Relaxed surfaces of Li2PdCl6 (P-1)

Miller indices refer to the conventional cell with roughly a = 6.1 Å, b = 10.6 Å, c = 12.3 Å, alpha = 73.3°, beta = 90.0°, gamma = 90.0°. A slab's termination, or an adsorbate's site, needn't be the most stable one. Unless it was free, the lattice is the bulk crystal's, which may come from another functional.

A (001) slab (24 Cl, 8 Li and 4 Pd atoms), relaxed in r2SCAN+rVV10:
36
Lattice="6.1302 0 0 0.0228 10.6222 0 0 0 23.0721" pbc="T T F"
Cl 4.027 7.203 7.138
Cl 1.176 8.816 7.123
Cl 3.968 10.476 7.141
Cl 0.979 1.948 7.156
Cl 4.229 3.515 7.163
Cl 0.929 5.222 7.155
Li 3.061 5.334 8.409
Li 3.056 1.66 8.458
Pd 6.132 3.549 8.479
Li 6.12 7.211 8.462
Pd 3.049 8.845 8.468
Cl 5.197 1.926 9.876
Cl 1.9 3.559 9.869
Cl 5.158 5.204 9.878
Cl 2.098 7.182 9.87
Cl 4.926 8.849 9.89
Cl 2.112 10.46 9.866
Li 6.109 3.541 11.536
Li 3.055 8.852 11.536
Cl 0.929 1.879 13.194
Cl 4.187 3.524 13.203
Cl 0.89 5.156 13.196
Cl 3.998 7.245 13.206
Cl 1.184 8.856 13.182
Cl 4.012 10.522 13.202
Pd 6.085 3.533 14.593
Li 3.032 5.423 14.614
Pd 3.061 8.859 14.604
Li 6.12 10.493 14.61
Li 3.026 1.748 14.663
Cl 5.158 1.86 15.917
Cl 1.858 3.567 15.909
Cl 5.108 5.135 15.916
Cl 2.142 7.228 15.931
Cl 4.934 8.889 15.949
Cl 2.083 10.502 15.934

A (001) slab (48 Cl, 16 Li and 8 Pd atoms), relaxed in r2SCAN+rVV10 with the first 38 atoms held:
72
Lattice="6.1302 0 0 0.0228 10.6222 0 0 0 34.7766" pbc="T T F"
Li 6.109 3.541 11.536
Li 3.055 8.852 11.536
Cl 0.937 1.88 13.189
Cl 4.183 3.521 13.195
Cl 0.89 5.165 13.189
Cl 4.002 7.238 13.197
Cl 1.177 8.848 13.174
Cl 4.007 10.527 13.196
Pd 6.088 3.536 14.582
Li 3.033 5.414 14.599
Pd 3.058 8.855 14.59
Li 6.12 10.502 14.589
Li 3.027 1.756 14.665
Cl 5.169 1.855 15.902
Cl 1.856 3.58 15.904
Cl 5.103 5.131 15.91
Cl 2.149 7.223 15.928
Cl 4.937 8.893 15.932
Cl 2.072 10.495 15.919
Cl 1.129 1.731 18.844
Cl 3.916 3.401 18.848
Cl 3.993 0.129 18.857
Cl 0.963 5.493 18.866
Cl 4.21 7.043 18.872
Cl 0.896 8.769 18.875
Li 3.039 8.868 20.112
Li 6.076 0.122 20.188
Pd 3.008 1.768 20.186
Li 3.033 5.209 20.177
Pd 6.108 7.088 20.194
Cl 2.058 0.096 21.581
Cl 4.888 1.775 21.602
Cl 2.064 3.386 21.58
Cl 5.176 5.459 21.588
Cl 1.883 7.103 21.581
Cl 5.129 8.743 21.588
Li 3.011 1.771 23.241
Li 6.087 7.082 23.241
Cl 4.027 7.203 7.138
Cl 1.176 8.816 7.123
Cl 3.968 10.476 7.141
Cl 0.979 1.948 7.156
Cl 4.229 3.515 7.163
Cl 0.929 5.222 7.155
Li 3.061 5.334 8.409
Li 3.056 1.66 8.458
Pd 6.132 3.549 8.479
Li 6.12 7.211 8.462
Pd 3.049 8.845 8.468
Cl 5.197 1.926 9.876
Cl 1.9 3.559 9.869
Cl 5.158 5.204 9.878
Cl 2.098 7.182 9.87
Cl 4.926 8.849 9.89
Cl 2.112 10.46 9.866
Cl 3.953 0.164 24.911
Cl 1.14 1.775 24.886
Cl 3.968 3.441 24.907
Cl 0.907 5.42 24.899
Cl 4.165 7.065 24.907
Cl 0.868 8.697 24.9
Pd 3.016 1.778 26.309
Li 6.076 3.412 26.314
Pd 6.064 7.074 26.297
Li 3.01 8.964 26.319
Li 3.005 5.289 26.367
Cl 2.098 0.147 27.636
Cl 2.038 3.421 27.639
Cl 5.136 5.401 27.622
Cl 1.836 7.108 27.613
Cl 5.087 8.676 27.62
Cl 4.89 1.808 27.654
